Relaxed structures from a DFT study of Hf(NEtMe)4 adsorbed on β-Si3N4(0001) with 6.0 F and 6.0 NH per nm²

They can include metastable forms and reference structures, such as a clean host or a free molecule. Learned potentials proposed many of the starting structures, and made any amorphous part.

A slab (C12F9H59HfN64Si45), relaxed in r2SCAN+rVV10 with the first 60 atoms held:
190
Lattice="13.1581 0 0 -6.5791 11.3953 0 0 0 32" pbc="T T F"
H 10.907 0.976 5
H 6.859 1.361 5
H 1.971 1.461 5
H 4.328 4.775 5
H 0.28 5.159 5
H 8.55 5.26 5
H -2.251 8.573 5
H 6.859 8.957 5
H 1.971 9.058 5
H 4.546 1.866 5.36
H -0.657 2.727 5.36
H 9.268 3.005 5.359
H -2.033 5.664 5.36
H 5.922 6.525 5.36
H 2.689 6.803 5.359
H 4.546 9.463 5.36
H -0.657 10.323 5.36
H -3.89 10.602 5.359
N 8.772 0 6.197
Si 10.487 0.212 6.197
Si 7.731 1.379 6.197
Si 1.52 2.207 6.197
N -0.203 2.392 6.197
N 4.609 2.426 6.197
N 8.752 2.779 6.197
N 2.193 3.798 6.197
Si 3.908 4.011 6.197
Si 1.152 5.177 6.197
Si 8.099 6.006 6.197
N -1.97 6.225 6.197
N 6.376 6.191 6.197
N 2.173 6.577 6.197
N -4.386 7.597 6.197
Si -2.672 7.809 6.197
Si 7.731 8.975 6.197
Si 1.52 9.804 6.197
N -0.203 9.989 6.197
N 4.609 10.023 6.197
N -4.406 10.375 6.197
N 4.386 0 7.649
N 10.985 1.02 7.649
N 1.97 1.372 7.649
N 6.782 1.406 7.649
Si 5.059 1.591 7.649
Si -1.152 2.42 7.649
Si 9.251 3.586 7.649
N -2.193 3.799 7.649
N 4.406 4.818 7.649
N 0.203 5.205 7.649
N 8.549 5.171 7.649
Si -1.52 5.389 7.649
Si 5.427 6.218 7.649
Si 2.672 7.384 7.649
N 4.386 7.597 7.649
N -2.173 8.617 7.649
N 1.97 8.969 7.649
N 6.782 9.003 7.649
Si 5.059 9.188 7.649
Si -1.152 10.017 7.649
Si -3.908 11.183 7.649
N 8.772 -0.001 9.104
Si 10.488 0.202 9.091
Si 7.739 1.385 9.092
Si 1.509 2.212 9.09
N -0.219 2.387 9.104
N 4.621 2.417 9.102
N 8.755 2.794 9.104
N 2.193 3.799 9.104
Si 3.91 4.001 9.093
Si 1.16 5.184 9.093
Si 8.089 6.009 9.093
N -1.958 6.214 9.104
N 6.361 6.185 9.104
N 2.176 6.593 9.105
N -4.386 7.597 9.104
Si -2.669 7.799 9.093
Si 7.739 8.982 9.092
Si 1.509 9.807 9.093
N -0.219 9.983 9.105
N 4.621 10.013 9.105
N -4.403 10.391 9.104
N 10.949 1.028 10.534
N 1.994 1.399 10.532
N 6.792 1.371 10.536
N 4.37 4.829 10.537
N 0.214 5.17 10.537
N 8.574 5.196 10.537
N -2.207 8.623 10.538
N 1.992 8.996 10.539
N 6.793 8.968 10.535
Si 5.076 1.589 10.568
Si -1.162 2.405 10.57
Si 9.243 3.601 10.571
Si -1.503 5.385 10.57
Si 5.417 6.206 10.571
Si 2.665 7.402 10.572
Si 5.078 9.188 10.573
Si -1.163 10.003 10.573
Si -3.915 11.199 10.572
N 4.385 0 10.673
N -2.193 3.796 10.673
N 4.386 7.599 10.675
N -0.14 2.353 11.944
N 4.613 2.501 11.939
N 8.685 2.744 11.945
N 6.439 6.151 11.946
N -1.968 6.293 11.944
N 2.108 6.545 11.947
N -0.144 9.953 11.95
N 4.614 10.101 11.947
N -4.471 10.34 11.947
Si 10.46 0.232 11.979
Si 7.723 1.351 11.982
Si 1.548 2.221 11.974
Si 3.887 4.029 11.983
Si 1.148 5.151 11.982
Si 8.126 6.015 11.982
Si -2.691 7.822 11.982
Si 7.73 8.946 11.978
Si 1.543 9.816 11.984
N 8.769 0.001 12.134
N 2.194 3.801 12.136
N -4.384 7.596 12.135
H 4.625 1.969 12.802
H -0.6 2.615 12.808
H 9.129 3.026 12.811
H -1.94 5.77 12.811
H 5.974 6.398 12.811
H 2.548 6.829 12.813
H 4.637 9.58 12.816
H -0.609 10.216 12.811
H -4.027 10.619 12.815
F 10.915 1.086 13.247
F 2.06 1.393 13.234
F 6.762 8.915 13.243
F 6.766 1.329 13.257
F 4.346 4.869 13.258
F 0.189 5.13 13.257
F 8.624 5.197 13.257
F -2.223 8.649 13.261
F 2.046 8.998 13.258
H 4.121 0.045 14.057
H 4.239 2.265 14.72
H 0.238 1.391 14.831
H 5.618 10.712 14.823
C -2.535 11.144 15.121
H 0.15 3.13 15.167
H -3.067 10.193 15.157
H 11.901 2.074 15.443
C -0.165 2.135 15.527
H -1.503 10.966 15.465
H 6.394 8.484 15.639
H 4.297 9.801 15.578
C 4.072 2.03 15.785
C 5.253 10.298 15.765
N 3.373 0.765 15.899
H 2.394 3.39 15.911
H 5.083 1.941 16.219
H -4.4 8.242 16.168
H 3.954 4.104 16.34
C 6.26 9.321 16.34
C 3.343 3.203 16.416
H 5.074 11.13 16.45
N -5.613 9.932 16.608
N 0.315 1.877 16.871
Hf 1.702 0.397 17.037
C -4.636 8.927 16.996
H 11.043 3.287 17.175
H 5.856 8.875 17.266
H -3.69 9.39 17.311
H 3.134 3.03 17.476
H 0.294 3.884 17.486
C -0.071 2.898 17.826
H 8.172 8.317 17.844
C -1.574 2.991 18.075
H 11.187 2.028 18.406
H 4.293 1.133 18.505
H 0.441 2.688 18.771
H -1.788 3.734 18.846
N 2.354 0.465 18.973
H 12.784 0.305 19.174
H 6.82 10.043 19.205
C 3.685 0.879 19.374
C 6.759 10.972 19.774
H 4.208 0.081 19.923
H 3.654 1.757 20.038
C 1.563 0.095 20.133
H -4.485 10.723 20.722
H 6.177 10.78 20.677
H 1.462 0.967 20.802

A slab (C12F9H59HfN64Si45), relaxed in r2SCAN+rVV10 with the first 60 atoms held:
190
Lattice="13.1581 0 0 -6.5791 11.3953 0 0 0 32" pbc="T T F"
H 10.907 0.976 5
H 6.859 1.361 5
H 1.971 1.461 5
H 4.328 4.775 5
H 0.28 5.159 5
H 8.55 5.26 5
H -2.251 8.573 5
H 6.859 8.957 5
H 1.971 9.058 5
H 4.546 1.866 5.36
H -0.657 2.727 5.36
H 9.268 3.005 5.359
H -2.033 5.664 5.36
H 5.922 6.525 5.36
H 2.689 6.803 5.359
H 4.546 9.463 5.36
H -0.657 10.323 5.36
H -3.89 10.602 5.359
N 8.772 0 6.197
Si 10.487 0.212 6.197
Si 7.731 1.379 6.197
Si 1.52 2.207 6.197
N -0.203 2.392 6.197
N 4.609 2.426 6.197
N 8.752 2.779 6.197
N 2.193 3.798 6.197
Si 3.908 4.011 6.197
Si 1.152 5.177 6.197
Si 8.099 6.006 6.197
N -1.97 6.225 6.197
N 6.376 6.191 6.197
N 2.173 6.577 6.197
N -4.386 7.597 6.197
Si -2.672 7.809 6.197
Si 7.731 8.975 6.197
Si 1.52 9.804 6.197
N -0.203 9.989 6.197
N 4.609 10.023 6.197
N -4.406 10.375 6.197
N 4.386 0 7.649
N 10.985 1.02 7.649
N 1.97 1.372 7.649
N 6.782 1.406 7.649
Si 5.059 1.591 7.649
Si -1.152 2.42 7.649
Si 9.251 3.586 7.649
N -2.193 3.799 7.649
N 4.406 4.818 7.649
N 0.203 5.205 7.649
N 8.549 5.171 7.649
Si -1.52 5.389 7.649
Si 5.427 6.218 7.649
Si 2.672 7.384 7.649
N 4.386 7.597 7.649
N -2.173 8.617 7.649
N 1.97 8.969 7.649
N 6.782 9.003 7.649
Si 5.059 9.188 7.649
Si -1.152 10.017 7.649
Si -3.908 11.183 7.649
N 8.773 0 9.105
Si 10.489 0.203 9.094
Si 7.739 1.386 9.093
Si 1.509 2.209 9.094
N -0.219 2.385 9.105
N 4.622 2.415 9.105
N 8.756 2.794 9.104
N 2.194 3.797 9.105
Si 3.91 3.999 9.092
Si 1.161 5.183 9.089
Si 8.089 6.009 9.092
N -1.959 6.215 9.104
N 6.36 6.185 9.104
N 2.177 6.592 9.102
N -4.387 7.597 9.104
Si -2.67 7.799 9.092
Si 7.738 8.983 9.093
Si 1.509 9.808 9.092
N -0.219 9.984 9.104
N 4.622 10.014 9.104
N -4.404 10.392 9.105
N 10.951 1.028 10.539
N 1.992 1.398 10.541
N 6.794 1.372 10.538
N 4.371 4.826 10.536
N 0.214 5.17 10.528
N 8.572 5.195 10.536
N -2.21 8.626 10.536
N 1.994 8.995 10.536
N 6.793 8.969 10.537
Si 5.077 1.586 10.571
Si -1.161 2.407 10.573
Si 9.245 3.601 10.571
Si -1.502 5.388 10.57
Si 5.415 6.206 10.568
Si 2.664 7.402 10.567
Si 5.077 9.187 10.571
Si -1.162 10.001 10.572
Si -3.915 11.198 10.573
N -2.192 3.799 10.673
N 4.385 7.598 10.671
N -2.193 11.394 10.674
N -0.142 2.359 11.95
N 4.611 2.496 11.944
N 8.694 2.741 11.946
N 6.435 6.158 11.941
N -1.966 6.3 11.944
N 2.109 6.541 11.94
N -0.139 9.95 11.947
N 4.613 10.097 11.947
N -4.471 10.338 11.947
Si 10.466 0.231 11.985
Si 7.729 1.351 11.983
Si 1.545 2.218 11.987
Si 3.889 4.026 11.979
Si 1.148 5.149 11.97
Si 8.121 6.013 11.98
Si -2.695 7.826 11.981
Si 7.726 8.945 11.983
Si 1.548 9.812 11.983
N 2.195 3.8 12.14
N 8.771 7.593 12.136
N 2.194 11.394 12.14
H 4.641 1.975 12.812
H -0.601 2.636 12.81
H 9.14 3.024 12.811
H -1.919 5.784 12.815
H 5.97 6.394 12.809
H 2.562 6.814 12.804
H 4.635 9.571 12.811
H -0.597 10.216 12.81
H -4.024 10.617 12.812
F 0.161 5.125 13.22
F 2.06 8.985 13.248
F 10.925 1.07 13.261
F 6.769 1.333 13.256
F 2.045 1.401 13.262
F 4.367 4.861 13.252
F 8.598 5.181 13.252
F -2.24 8.675 13.251
F 6.767 8.922 13.257
H -1.869 4.125 14.367
H 2.36 5.336 14.645
H -2.92 6.328 14.775
H -0.311 9.294 14.812
H 1.308 6.725 14.967
H -0.613 2.157 15.234
H 0.439 3.589 15.199
H 0.744 10.68 15.183
C 2.141 6.13 15.373
H 3.014 6.799 15.412
C -1.669 4.029 15.453
C 0.018 9.976 15.599
C -0.448 3.15 15.66
C -2.743 6.126 15.841
H 10.599 3.518 15.861
H -0.848 10.551 15.934
N -1.544 5.336 16.058
H 9.516 5.614 16.216
H -2.672 7.096 16.338
H 2.77 3.731 16.422
H 4.603 5.411 16.429
H 1.542 8.677 16.372
H -0.237 3.018 16.727
N 1.788 5.568 16.66
C 0.636 9.169 16.74
C 2.724 4.571 17.138
Hf -0.071 6.127 17.249
N -0.251 8.164 17.294
C 4.139 5.095 17.365
H -2.072 9.276 17.436
H 0.962 9.859 17.536
H 4.769 4.315 17.798
H 4.131 5.949 18.046
H 2.329 4.162 18.073
C -1.347 8.732 18.057
H -1.962 4.01 18.418
H -1.901 7.943 18.578
H -0.981 9.431 18.825
N -0.449 5.308 19.085
C -1.455 4.294 19.341
H 2.065 6.375 19.435
H 0.888 7.666 19.703
H -1.012 3.388 19.782
H -2.219 4.652 20.047
C 1.293 6.741 20.118
C 0.204 5.701 20.322
H 0.64 4.81 20.804
H -0.542 6.09 21.035
H 1.775 6.981 21.067

A slab (C12F9H59HfN64Si45), relaxed in r2SCAN+rVV10 with the first 60 atoms held:
190
Lattice="13.1581 0 0 -6.5791 11.3953 0 0 0 32" pbc="T T F"
H 10.907 0.976 5
H 6.859 1.361 5
H 1.971 1.461 5
H 4.328 4.775 5
H 0.28 5.159 5
H 8.55 5.26 5
H -2.251 8.573 5
H 6.859 8.957 5
H 1.971 9.058 5
H 4.546 1.866 5.36
H -0.657 2.727 5.36
H 9.268 3.005 5.359
H -2.033 5.664 5.36
H 5.922 6.525 5.36
H 2.689 6.803 5.359
H 4.546 9.463 5.36
H -0.657 10.323 5.36
H -3.89 10.602 5.359
N 8.772 0 6.197
Si 10.487 0.212 6.197
Si 7.731 1.379 6.197
Si 1.52 2.207 6.197
N -0.203 2.392 6.197
N 4.609 2.426 6.197
N 8.752 2.779 6.197
N 2.193 3.798 6.197
Si 3.908 4.011 6.197
Si 1.152 5.177 6.197
Si 8.099 6.006 6.197
N -1.97 6.225 6.197
N 6.376 6.191 6.197
N 2.173 6.577 6.197
N -4.386 7.597 6.197
Si -2.672 7.809 6.197
Si 7.731 8.975 6.197
Si 1.52 9.804 6.197
N -0.203 9.989 6.197
N 4.609 10.023 6.197
N -4.406 10.375 6.197
N 4.386 0 7.649
N 10.985 1.02 7.649
N 1.97 1.372 7.649
N 6.782 1.406 7.649
Si 5.059 1.591 7.649
Si -1.152 2.42 7.649
Si 9.251 3.586 7.649
N -2.193 3.799 7.649
N 4.406 4.818 7.649
N 0.203 5.205 7.649
N 8.549 5.171 7.649
Si -1.52 5.389 7.649
Si 5.427 6.218 7.649
Si 2.672 7.384 7.649
N 4.386 7.597 7.649
N -2.173 8.617 7.649
N 1.97 8.969 7.649
N 6.782 9.003 7.649
Si 5.059 9.188 7.649
Si -1.152 10.017 7.649
Si -3.908 11.183 7.649
N 8.773 0 9.104
Si 10.489 0.202 9.092
Si 7.739 1.385 9.092
Si 1.51 2.211 9.093
N -0.218 2.388 9.104
N 4.622 2.416 9.105
N 8.756 2.793 9.104
N 2.193 3.799 9.105
Si 3.909 4 9.093
Si 1.159 5.184 9.093
Si 8.089 6.011 9.089
N -1.957 6.215 9.105
N 6.361 6.186 9.102
N 2.175 6.593 9.104
N -4.385 7.598 9.105
Si -2.668 7.799 9.094
Si 7.739 8.983 9.092
Si 1.51 9.807 9.093
N -0.219 9.983 9.105
N 4.621 10.012 9.104
N -4.402 10.392 9.105
N 10.953 1.028 10.535
N 1.995 1.4 10.538
N 6.794 1.369 10.536
N 4.371 4.826 10.536
N 0.214 5.171 10.538
N 8.574 5.198 10.529
N -2.207 8.624 10.54
N 1.995 8.995 10.537
N 6.793 8.968 10.536
Si 5.079 1.59 10.573
Si -1.162 2.408 10.572
Si 9.243 3.602 10.57
Si -1.504 5.388 10.573
Si 5.416 6.203 10.567
Si 2.664 7.4 10.57
Si 5.076 9.182 10.568
Si -1.161 10.003 10.573
Si -3.912 11.201 10.571
N 4.388 0.001 10.675
N -2.194 3.799 10.672
N 4.386 7.595 10.67
N -0.14 2.361 11.946
N 4.615 2.502 11.948
N 8.685 2.745 11.944
N 6.438 6.153 11.941
N -1.971 6.295 11.949
N 2.108 6.543 11.946
N -0.138 9.952 11.947
N 4.609 10.089 11.941
N -4.468 10.342 11.944
Si 10.472 0.226 11.979
Si 7.73 1.349 11.981
Si 1.546 2.22 11.983
Si 3.888 4.031 11.983
Si 1.148 5.149 11.983
Si 8.125 6.017 11.971
Si -2.693 7.826 11.986
Si 7.728 8.951 11.98
Si 1.55 9.816 11.982
N 8.779 0.001 12.136
N 2.196 3.8 12.139
N 8.77 7.598 12.14
H 4.627 1.978 12.815
H -0.608 2.604 12.812
H 9.106 3.045 12.816
H -1.982 5.759 12.809
H 5.975 6.404 12.806
H 2.552 6.825 12.811
H 4.638 9.568 12.809
H -0.602 10.199 12.812
H -4.031 10.629 12.812
F 10.96 1.052 13.249
F 4.347 4.888 13.25
F 8.635 5.174 13.221
F 6.769 1.318 13.252
F 2.043 1.399 13.257
F 0.192 5.126 13.26
F -2.235 8.669 13.26
F 6.767 8.945 13.253
F 2.048 8.996 13.257
H 10.556 3.902 14.26
H 9.164 1.87 14.731
H 7.382 6.977 14.664
H 5.386 2.776 14.82
H 6.706 5.38 15.02
H -1.476 5.953 15.125
H 3.662 2.898 15.246
H -3.241 6.16 15.154
C 10.581 4.107 15.35
C 6.845 6.394 15.425
H 5.841 6.831 15.535
C 4.657 2.645 15.623
C -2.406 5.599 15.576
H -1.679 3.577 15.714
C 9.306 2.131 15.789
H 4.649 1.59 15.905
N 9.406 3.565 15.994
H 10.216 1.609 16.121
H 8.456 1.714 16.333
H -4.442 8.094 16.358
H 4.974 4.586 16.483
H 6.368 8.896 16.518
H -2.359 5.826 16.646
N 7.593 6.349 16.666
C 5.032 3.541 16.803
C 8.049 7.649 17.117
Hf 8.037 4.452 17.236
N 6.359 3.286 17.335
C 6.927 8.639 17.419
H 6.306 1.154 17.466
H 4.282 3.422 17.602
H 7.336 9.565 17.827
H 8.656 7.498 18.015
C 6.439 2.049 18.089
H 6.227 8.221 18.146
H 10.85 3.784 18.291
H 7.416 1.959 18.576
H 5.678 2.013 18.884
N 9.016 4.496 19.033
C 10.392 4.083 19.235
H 6.909 6.216 19.491
H 6.334 4.558 19.721
H -2.161 4.894 19.668
H 10.461 3.229 19.927
C 6.969 5.341 20.145
C 8.405 4.869 20.297
H 9 5.667 20.77
H 8.437 4.017 20.997
H 6.553 5.622 21.114

A slab (C12F9H59HfN64Si45), relaxed in r2SCAN+rVV10 with the first 60 atoms held:
190
Lattice="13.1581 0 0 -6.5791 11.3953 0 0 0 32" pbc="T T F"
H 10.907 0.976 5
H 6.859 1.361 5
H 1.971 1.461 5
H 4.328 4.775 5
H 0.28 5.159 5
H 8.55 5.26 5
H -2.251 8.573 5
H 6.859 8.957 5
H 1.971 9.058 5
H 4.546 1.866 5.36
H -0.657 2.727 5.36
H 9.268 3.005 5.359
H -2.033 5.664 5.36
H 5.922 6.525 5.36
H 2.689 6.803 5.359
H 4.546 9.463 5.36
H -0.657 10.323 5.36
H -3.89 10.602 5.359
N 8.772 0 6.197
Si 10.487 0.212 6.197
Si 7.731 1.379 6.197
Si 1.52 2.207 6.197
N -0.203 2.392 6.197
N 4.609 2.426 6.197
N 8.752 2.779 6.197
N 2.193 3.798 6.197
Si 3.908 4.011 6.197
Si 1.152 5.177 6.197
Si 8.099 6.006 6.197
N -1.97 6.225 6.197
N 6.376 6.191 6.197
N 2.173 6.577 6.197
N -4.386 7.597 6.197
Si -2.672 7.809 6.197
Si 7.731 8.975 6.197
Si 1.52 9.804 6.197
N -0.203 9.989 6.197
N 4.609 10.023 6.197
N -4.406 10.375 6.197
N 4.386 0 7.649
N 10.985 1.02 7.649
N 1.97 1.372 7.649
N 6.782 1.406 7.649
Si 5.059 1.591 7.649
Si -1.152 2.42 7.649
Si 9.251 3.586 7.649
N -2.193 3.799 7.649
N 4.406 4.818 7.649
N 0.203 5.205 7.649
N 8.549 5.171 7.649
Si -1.52 5.389 7.649
Si 5.427 6.218 7.649
Si 2.672 7.384 7.649
N 4.386 7.597 7.649
N -2.173 8.617 7.649
N 1.97 8.969 7.649
N 6.782 9.003 7.649
Si 5.059 9.188 7.649
Si -1.152 10.017 7.649
Si -3.908 11.183 7.649
N 8.772 0 9.104
Si 10.489 0.202 9.093
Si 7.739 1.385 9.093
Si 1.509 2.211 9.092
N -0.219 2.387 9.105
N 4.621 2.416 9.104
N 8.756 2.794 9.105
N 2.192 3.799 9.104
Si 3.908 4 9.09
Si 1.159 5.185 9.094
Si 8.09 6.01 9.093
N -1.957 6.215 9.105
N 6.361 6.185 9.104
N 2.175 6.593 9.104
N -4.386 7.597 9.104
Si -2.669 7.799 9.092
Si 7.739 8.982 9.092
Si 1.51 9.808 9.092
N -0.219 9.985 9.104
N 4.621 10.012 9.105
N -4.403 10.391 9.104
N 10.951 1.027 10.538
N 1.995 1.399 10.535
N 6.793 1.373 10.537
N 4.369 4.827 10.531
N 0.215 5.174 10.54
N 8.579 5.198 10.536
N -2.21 8.627 10.536
N 1.994 8.995 10.535
N 6.792 8.968 10.535
Si 5.077 1.592 10.571
Si -1.162 2.406 10.572
Si 9.245 3.602 10.571
Si -1.502 5.389 10.573
Si 5.417 6.203 10.57
Si 2.664 7.4 10.571
Si 5.075 9.185 10.572
Si -1.164 10.005 10.57
Si -3.914 11.2 10.569
N 4.386 0.003 10.673
N -2.191 3.799 10.675
N 4.386 7.595 10.674
N -0.141 2.351 11.947
N 4.616 2.506 11.946
N 8.687 2.746 11.946
N 6.442 6.145 11.941
N -1.965 6.302 11.948
N 2.112 6.541 11.948
N -0.143 9.95 11.945
N 4.608 10.093 11.947
N -4.468 10.34 11.942
Si 10.464 0.228 11.982
Si 7.726 1.353 11.982
Si 1.546 2.216 11.981
Si 3.883 4.032 11.976
Si 1.149 5.15 11.985
Si 8.128 6.015 11.981
Si -2.694 7.829 11.982
Si 7.728 8.948 11.978
Si 1.543 9.817 11.977
N 8.771 0.002 12.132
N 2.192 3.796 12.136
N -4.386 7.597 12.134
H 4.638 1.984 12.814
H -0.605 2.594 12.814
H 9.125 3.033 12.813
H -1.93 5.783 12.816
H 5.977 6.376 12.812
H 2.617 6.775 12.795
H 4.618 9.56 12.809
H -0.611 10.172 12.815
H -4.032 10.626 12.81
F 2.047 1.387 13.247
F 4.337 4.905 13.229
F 10.923 1.068 13.258
F 6.769 1.331 13.259
F 0.187 5.127 13.257
F 8.624 5.198 13.258
F -2.239 8.674 13.255
F 6.77 8.934 13.25
F 2.04 9.004 13.254
H 4.635 7.391 13.967
H 3.798 2.832 14.81
H 3.097 7.429 14.839
H 0.289 7.598 14.78
C 4.162 7.696 14.918
H 1.484 3.323 15.024
H 4.187 8.796 14.961
H 6.671 6.877 15.22
H 5.592 4.518 15.285
H -0.286 9.19 15.298
C -0.012 8.191 15.647
H 6.128 2.875 15.657
H 6.321 9.337 15.712
C 4 3.163 15.843
C 5.43 3.664 15.943
C 1.669 3.605 16.07
N 4.759 7.053 16.063
H -0.907 7.738 16.075
N 3.008 4.143 16.241
C 6.194 7.209 16.161
H 1.973 8.789 16.208
H 0.911 4.341 16.345
H 3.885 2.255 16.462
C 6.659 8.63 16.469
H 7.751 8.674 16.494
H 1.512 2.703 16.682
C 1.122 8.276 16.667
H 6.555 6.533 16.942
H 5.675 3.968 16.965
Hf 3.338 5.986 17.066
N 1.563 6.99 17.173
H 6.281 8.957 17.439
H 0.801 8.912 17.509
H -0.323 6.08 17.605
C 0.612 6.388 18.092
H 1.038 5.489 18.555
H 4.419 8.273 18.64
H 4.125 3.486 18.696
N 4.044 5.574 18.945
H 0.351 7.078 18.91
H 2.82 8.053 19.36
C 4.335 4.246 19.451
C 3.892 7.977 19.552
H 5.39 4.147 19.751
C 4.278 6.57 19.977
H 3.727 4.011 20.338
H 5.342 6.556 20.268
H 4.151 8.696 20.331
H 3.717 6.302 20.887

The free adsorbate (C12H32HfN4), relaxed in r2SCAN+rVV10:
49
C12H32HfN4
Hf 0.361 -0.207 -0.144
C -2.629 -1.681 -1.461
C -1.622 -2.681 -0.93
N -0.364 -2.072 -0.559
C 0.593 -3.076 -0.125
H -2.822 -0.894 -0.729
H -2.259 -1.207 -2.373
H -3.572 -2.175 -1.696
H -1.445 -3.459 -1.691
H -2.053 -3.211 -0.061
H 1.527 -2.613 0.22
H 0.208 -3.679 0.713
H 0.857 -3.77 -0.937
C -3.024 2.259 0.761
C -1.507 2.241 0.593
N -1.025 1.267 -0.369
C -1.407 1.573 -1.735
H -3.39 1.275 1.061
H -3.528 2.538 -0.166
H -3.317 2.982 1.525
H -1.169 3.25 0.299
H -1.037 2.029 1.558
H -2.478 1.427 -1.928
H -0.868 0.926 -2.438
H -1.16 2.614 -2
C -1.137 -0.988 2.613
C 0.267 -0.516 2.953
N 1.045 -0.143 1.786
C 2.396 0.219 2.167
H -1.116 -1.899 2.011
H -1.69 -0.227 2.053
H -1.701 -1.195 3.524
H 0.205 0.342 3.644
H 0.787 -1.312 3.513
H 2.997 0.464 1.29
H 2.901 -0.605 2.694
H 2.41 1.088 2.843
C 2.061 2.549 -0.757
C 2.696 1.385 -1.5
N 1.969 0.135 -1.365
C 2.577 -0.893 -2.191
H 2.695 3.434 -0.835
H 1.931 2.33 0.307
H 1.081 2.794 -1.168
H 3.732 1.247 -1.142
H 2.787 1.649 -2.566
H 3.621 -1.083 -1.901
H 2.585 -0.602 -3.252
H 2.028 -1.832 -2.113
